Relaxed structures from a DFT study of these cases:
- the W-S pair (W on Cu's site and S on Cu's site) in Cu (Fm-3m); 108-site supercell
- W on Cu's site in Cu (Fm-3m); 108-site supercell
- S on Cu's site in Cu (Fm-3m); 108-site supercell

They can include metastable forms, forms that only their symmetry keeps from distorting, and reference structures, such as a clean host or a free molecule. Many lattices were held, and may come from another functional. Learned potentials proposed many of the starting structures, and made any amorphous part.

A supercell with W in place of Cu and S in place of Cu (106 Cu, 1 S and 1 W atoms), relaxed in r2SCAN:
108
Lattice="0 0 10.7158 10.7158 0 0 0 10.7158 0" pbc="T T T"
Cu 3.572 0.007 0
Cu 10.704 0.013 0
Cu 1.788 1.788 0
Cu 5.348 1.796 0
Cu 8.957 1.828 0
Cu 0.019 3.583 0
Cu 3.566 3.579 0
Cu 7.138 3.571 0
Cu 1.798 5.347 0
Cu 8.927 5.335 0
Cu 5.356 5.356 0
Cu 0.045 7.104 0
Cu 3.563 7.127 0
Cu 7.125 7.149 0
Cu 1.806 8.935 0
Cu 5.313 8.905 0
S 8.846 8.949 0
W 7.201 10.663 0
Cu 1.779 0.004 1.785
Cu 5.341 0 1.809
Cu 0.016 1.806 1.804
Cu 3.566 1.792 1.79
Cu 7.144 1.805 1.81
Cu 1.794 3.575 1.789
Cu 5.35 3.578 1.79
Cu 8.936 3.583 1.801
Cu 0.008 5.355 1.789
Cu 3.568 5.351 1.789
Cu 7.139 5.364 1.787
Cu 1.79 7.137 1.79
Cu 5.337 7.128 1.804
Cu 8.939 7.115 1.815
Cu 0.028 8.922 1.814
Cu 3.561 8.925 1.801
Cu 8.973 0.057 1.91
Cu 7.089 8.887 1.911
Cu 0.029 0.005 3.601
Cu 3.558 0.007 3.577
Cu 7.135 0.009 3.599
Cu 1.796 1.797 3.576
Cu 5.345 1.798 3.58
Cu 8.939 1.824 3.612
Cu 0.015 3.581 3.578
Cu 3.568 3.575 3.574
Cu 7.137 3.586 3.578
Cu 5.346 5.347 3.577
Cu 8.936 5.348 3.579
Cu 1.79 5.354 3.574
Cu 0.01 7.134 3.572
Cu 3.562 7.129 3.578
Cu 7.138 7.114 3.602
Cu 1.797 8.923 3.58
Cu 5.321 8.921 3.61
Cu 8.946 8.914 3.62
Cu 1.8 0.006 5.358
Cu 5.339 0.01 5.358
Cu 8.936 0.011 5.358
Cu 0.02 1.802 5.358
Cu 3.567 1.797 5.358
Cu 7.133 1.805 5.358
Cu 1.795 3.578 5.358
Cu 5.345 3.576 5.358
Cu 8.937 3.592 5.358
Cu 3.566 5.349 5.358
Cu 7.137 5.344 5.358
Cu 0.013 5.354 5.358
Cu 1.79 7.131 5.358
Cu 5.341 7.124 5.358
Cu 8.942 7.116 5.358
Cu 0.027 8.917 5.358
Cu 3.553 8.922 5.358
Cu 7.133 8.923 5.358
Cu 0.029 0.005 7.114
Cu 3.558 0.007 7.138
Cu 7.135 0.009 7.117
Cu 1.796 1.797 7.139
Cu 5.345 1.798 7.135
Cu 8.939 1.824 7.104
Cu 0.015 3.581 7.138
Cu 3.568 3.575 7.142
Cu 7.137 3.586 7.138
Cu 5.346 5.347 7.139
Cu 8.936 5.348 7.136
Cu 1.79 5.354 7.142
Cu 0.01 7.134 7.143
Cu 3.562 7.129 7.138
Cu 7.138 7.114 7.114
Cu 1.797 8.923 7.136
Cu 5.321 8.921 7.106
Cu 8.946 8.914 7.096
Cu 8.973 0.057 8.805
Cu 7.089 8.887 8.805
Cu 1.779 0.004 8.931
Cu 5.341 0 8.907
Cu 0.016 1.806 8.912
Cu 3.566 1.792 8.926
Cu 7.144 1.805 8.906
Cu 1.794 3.575 8.927
Cu 5.35 3.578 8.926
Cu 8.936 3.583 8.915
Cu 0.008 5.355 8.927
Cu 3.568 5.351 8.927
Cu 7.139 5.364 8.929
Cu 1.79 7.137 8.926
Cu 5.337 7.128 8.912
Cu 8.939 7.115 8.901
Cu 0.028 8.922 8.901
Cu 3.561 8.925 8.915

A supercell with W in place of Cu and S in place of Cu (106 Cu, 1 S and 1 W atoms), relaxed in r2SCAN:
108
Lattice="0 0 10.7158 10.7158 0 0 0 10.7158 0" pbc="T T T"
S 3.241 0 0
W 7.197 0 0
Cu 10.671 0 0
Cu 1.741 1.835 0
Cu 5.376 1.831 0
Cu 8.965 1.838 0
Cu 0.009 3.601 0
Cu 3.57 3.602 0
Cu 7.16 3.594 0
Cu 1.785 5.358 0
Cu 5.368 5.358 0
Cu 8.938 5.358 0
Cu 0.009 7.115 0
Cu 3.57 7.114 0
Cu 7.16 7.122 0
Cu 1.741 8.881 0
Cu 5.376 8.885 0
Cu 8.965 8.877 0
Cu 1.741 0 1.835
Cu 5.376 0 1.831
Cu 8.965 0 1.838
Cu 3.57 1.811 1.811
Cu 7.151 1.822 1.822
Cu 10.713 1.807 1.807
Cu 1.782 3.585 1.798
Cu 5.351 3.585 1.796
Cu 8.934 3.592 1.804
Cu 3.569 5.358 1.798
Cu 7.143 5.358 1.794
Cu 10.715 5.358 1.799
Cu 1.782 7.131 1.798
Cu 5.351 7.131 1.796
Cu 8.934 7.124 1.804
Cu 3.57 8.905 1.811
Cu 7.151 8.894 1.822
Cu 10.713 8.909 1.807
Cu 0.009 0 3.601
Cu 3.57 0 3.602
Cu 7.16 0 3.594
Cu 1.782 1.798 3.585
Cu 5.351 1.796 3.585
Cu 8.934 1.804 3.592
Cu -0.001 3.583 3.583
Cu 3.568 3.581 3.581
Cu 7.141 3.589 3.589
Cu 1.785 5.358 3.58
Cu 5.355 5.358 3.58
Cu 8.929 5.358 3.584
Cu -0.001 7.132 3.583
Cu 3.568 7.135 3.581
Cu 7.141 7.127 3.589
Cu 1.782 8.918 3.585
Cu 5.351 8.92 3.585
Cu 8.934 8.912 3.592
Cu 1.785 0 5.358
Cu 5.368 0 5.358
Cu 8.938 0 5.358
Cu 3.569 1.798 5.358
Cu 7.143 1.794 5.358
Cu 10.715 1.799 5.358
Cu 1.785 3.58 5.358
Cu 5.355 3.58 5.358
Cu 8.929 3.584 5.358
Cu 0.002 5.358 5.358
Cu 3.57 5.358 5.358
Cu 7.141 5.358 5.358
Cu 1.785 7.136 5.358
Cu 5.355 7.136 5.358
Cu 8.929 7.132 5.358
Cu 3.569 8.917 5.358
Cu 7.143 8.921 5.358
Cu 10.715 8.916 5.358
Cu 0.009 0 7.115
Cu 3.57 0 7.114
Cu 7.16 0 7.122
Cu 1.782 1.798 7.131
Cu 5.351 1.796 7.131
Cu 8.934 1.804 7.124
Cu -0.001 3.583 7.132
Cu 3.568 3.581 7.135
Cu 7.141 3.589 7.127
Cu 1.785 5.358 7.136
Cu 5.355 5.358 7.136
Cu 8.929 5.358 7.132
Cu -0.001 7.132 7.132
Cu 3.568 7.135 7.135
Cu 7.141 7.127 7.127
Cu 1.782 8.918 7.131
Cu 5.351 8.92 7.131
Cu 8.934 8.912 7.124
Cu 1.741 0 8.881
Cu 5.376 0 8.885
Cu 8.965 0 8.877
Cu 3.57 1.811 8.905
Cu 7.151 1.822 8.894
Cu 10.713 1.807 8.909
Cu 1.782 3.585 8.918
Cu 5.351 3.585 8.92
Cu 8.934 3.592 8.912
Cu 3.569 5.358 8.917
Cu 7.143 5.358 8.921
Cu 10.715 5.358 8.916
Cu 1.782 7.131 8.918
Cu 5.351 7.131 8.92
Cu 8.934 7.124 8.912
Cu 3.57 8.905 8.905
Cu 7.151 8.894 8.894
Cu 10.713 8.909 8.909

A supercell with W in place of Cu and S in place of Cu (106 Cu, 1 S and 1 W atoms), relaxed in r2SCAN:
108
Lattice="0 0 10.7158 10.7158 0 0 0 10.7158 0" pbc="T T T"
Cu 1.793 1.785 0.011
Cu 5.312 1.813 0.017
Cu 8.952 1.808 0.016
Cu 0.011 3.583 0.004
Cu 7.135 3.582 0.004
Cu 5.35 5.363 0.001
Cu 8.929 5.365 0.011
Cu 3.558 7.13 0.001
Cu 7.136 7.137 0.003
Cu 1.791 8.921 0.001
Cu 5.326 8.898 0.002
Cu 8.957 8.884 0.017
Cu 0.01 10.707 0.004
Cu 3.565 10.708 0.003
W 7.134 10.706 0.013
Cu 0.019 1.79 1.794
Cu 3.558 1.794 1.799
Cu 7.13 1.815 1.816
Cu 1.793 3.583 1.782
Cu 5.342 3.591 1.793
Cu 8.934 3.591 1.794
Cu 0.011 5.365 1.782
Cu 3.566 5.365 1.786
Cu 7.134 5.363 1.787
Cu 1.793 7.138 1.786
Cu 5.343 7.136 1.794
Cu 8.937 7.13 1.799
Cu 0.019 8.914 1.793
Cu 3.564 8.915 1.794
Cu 7.137 8.892 1.823
Cu 1.792 10.706 1.787
Cu 5.32 10.709 1.823
Cu 8.959 10.702 1.816
Cu 8.938 1.794 3.543
Cu 1.795 1.791 3.566
Cu 5.343 1.798 3.58
Cu 0.015 3.587 3.556
Cu 3.569 3.585 3.57
Cu 7.136 3.592 3.579
Cu 1.793 5.365 3.566
Cu 5.349 5.366 3.572
Cu 8.935 5.367 3.566
Cu 0.013 7.141 3.57
Cu 3.57 7.142 3.573
Cu 7.139 7.131 3.586
Cu 1.795 8.921 3.572
Cu 5.346 8.918 3.584
Cu 8.942 8.915 3.58
Cu 0.02 10.708 3.579
Cu 3.56 10.711 3.586
Cu 7.14 10.711 3.576
Cu 0.041 1.795 5.314
Cu 3.569 1.792 5.348
Cu 7.117 1.788 5.335
Cu 1.794 3.584 5.348
Cu 8.938 3.613 5.314
Cu 0.012 5.366 5.348
Cu 8.936 7.141 5.348
Cu 8.932 10.689 5.335
Cu 5.351 3.586 5.355
Cu 3.572 5.365 5.353
Cu 7.14 5.363 5.356
Cu 1.793 7.144 5.353
Cu 5.353 7.141 5.356
Cu 0.014 8.923 5.355
Cu 3.569 8.925 5.356
Cu 7.142 8.927 5.361
Cu 1.791 10.712 5.356
Cu 5.355 10.714 5.361
S 8.981 1.837 6.999
Cu 1.815 1.792 7.138
Cu 5.323 1.798 7.139
Cu 0.026 3.597 7.138
Cu 3.566 3.589 7.139
Cu 7.124 3.605 7.135
Cu 1.79 5.362 7.136
Cu 5.347 5.366 7.141
Cu 8.935 5.387 7.138
Cu 0.017 7.138 7.139
Cu 3.566 7.138 7.141
Cu 7.135 7.13 7.134
Cu 1.794 8.919 7.141
Cu 5.34 8.912 7.135
Cu 8.942 8.895 7.139
Cu 0.033 10.696 7.135
Cu 3.558 10.707 7.134
Cu 7.121 10.693 7.153
Cu 5.323 0.001 8.904
Cu 3.557 1.795 8.932
Cu 7.121 1.819 8.931
Cu 1.785 3.578 8.927
Cu 5.345 3.584 8.926
Cu 0.006 5.357 8.927
Cu 3.565 5.361 8.928
Cu 7.14 5.36 8.931
Cu 1.79 7.137 8.928
Cu 5.345 7.134 8.927
Cu 8.939 7.129 8.932
Cu 0.012 8.917 8.926
Cu 3.562 8.917 8.927
Cu 7.145 8.895 8.904
Cu 1.788 10.712 8.931
Cu 8.963 10.693 8.931
Cu 0.035 1.791 8.951
Cu 8.935 3.607 8.951
Cu 3.558 3.589 10.715
Cu 1.787 5.359 10.714
Cu 0.017 7.13 10.715

A supercell with W in place of Cu and S in place of Cu (106 Cu, 1 S and 1 W atoms), relaxed in r2SCAN:
108
Lattice="0 0 10.7158 10.7158 0 0 0 10.7158 0" pbc="T T T"
Cu 0.007 0.027 0
Cu 3.573 0.006 0
Cu 1.798 1.789 0
Cu 5.326 1.819 0
Cu 8.95 1.82 0
Cu 0.016 3.56 0
Cu 3.562 3.584 0
Cu 7.136 3.575 0
Cu 1.799 5.346 0
Cu 5.354 5.35 0
Cu 8.912 5.332 0
Cu 3.581 7.131 0
Cu 7.117 7.137 0
S 10.668 7.142 0
Cu 1.809 8.948 0
Cu 5.328 8.907 0
Cu 8.953 8.909 0
W 7.146 10.714 0
Cu 1.79 0.006 1.791
Cu 5.329 0.002 1.819
Cu 8.96 0.006 1.824
Cu 0.012 1.799 1.807
Cu 3.566 1.794 1.798
Cu 7.139 1.815 1.818
Cu 1.791 3.575 1.793
Cu 5.347 3.58 1.798
Cu 8.932 3.579 1.8
Cu 0.006 5.327 1.825
Cu 3.568 5.356 1.793
Cu 7.137 5.354 1.792
Cu 1.815 7.139 1.823
Cu 5.346 7.133 1.808
Cu 8.909 7.128 1.834
Cu 3.564 8.926 1.799
Cu 7.142 8.899 1.824
Cu 0.016 8.952 1.831
Cu 0.014 0.013 3.596
Cu 3.564 0.005 3.586
Cu 7.14 0.003 3.581
Cu 1.795 1.791 3.579
Cu 5.349 1.793 3.586
Cu 8.93 1.797 3.589
Cu 0.006 3.567 3.587
Cu 3.572 3.572 3.579
Cu 7.136 3.579 3.587
Cu 8.927 5.35 3.586
Cu 1.792 5.352 3.582
Cu 5.351 5.35 3.58
Cu 0.007 7.138 3.604
Cu 3.576 7.139 3.587
Cu 7.133 7.13 3.597
Cu 1.792 8.932 3.583
Cu 5.348 8.928 3.589
Cu 8.937 8.924 3.594
Cu 1.794 0.009 5.358
Cu 5.354 0.006 5.358
Cu 8.926 0.006 5.358
Cu 0.005 1.792 5.358
Cu 3.575 1.791 5.358
Cu 7.136 1.788 5.358
Cu 1.793 3.568 5.358
Cu 5.351 3.569 5.358
Cu 8.927 3.573 5.358
Cu 0.005 5.344 5.358
Cu 7.134 5.349 5.358
Cu 3.574 5.351 5.358
Cu 1.798 7.139 5.358
Cu 5.352 7.139 5.358
Cu 8.925 7.135 5.358
Cu 0.009 8.937 5.358
Cu 3.568 8.931 5.358
Cu 7.139 8.934 5.358
Cu 0.014 0.013 7.12
Cu 3.564 0.005 7.129
Cu 7.14 0.003 7.135
Cu 1.795 1.791 7.137
Cu 5.349 1.793 7.13
Cu 8.93 1.797 7.127
Cu 0.006 3.567 7.129
Cu 3.572 3.572 7.137
Cu 7.136 3.579 7.129
Cu 8.927 5.35 7.13
Cu 1.792 5.352 7.133
Cu 5.351 5.35 7.136
Cu 0.007 7.138 7.112
Cu 3.576 7.139 7.128
Cu 7.133 7.13 7.119
Cu 1.792 8.932 7.132
Cu 5.348 8.928 7.126
Cu 8.937 8.924 7.122
Cu 1.79 0.006 8.925
Cu 5.329 0.002 8.897
Cu 8.96 0.006 8.892
Cu 0.012 1.799 8.909
Cu 3.566 1.794 8.918
Cu 7.139 1.815 8.898
Cu 1.791 3.575 8.923
Cu 5.347 3.58 8.918
Cu 8.932 3.579 8.915
Cu 0.006 5.327 8.891
Cu 3.568 5.356 8.923
Cu 7.137 5.354 8.923
Cu 1.815 7.139 8.893
Cu 5.346 7.133 8.908
Cu 8.909 7.128 8.882
Cu 3.564 8.926 8.917
Cu 7.142 8.899 8.892
Cu 0.016 8.952 8.885
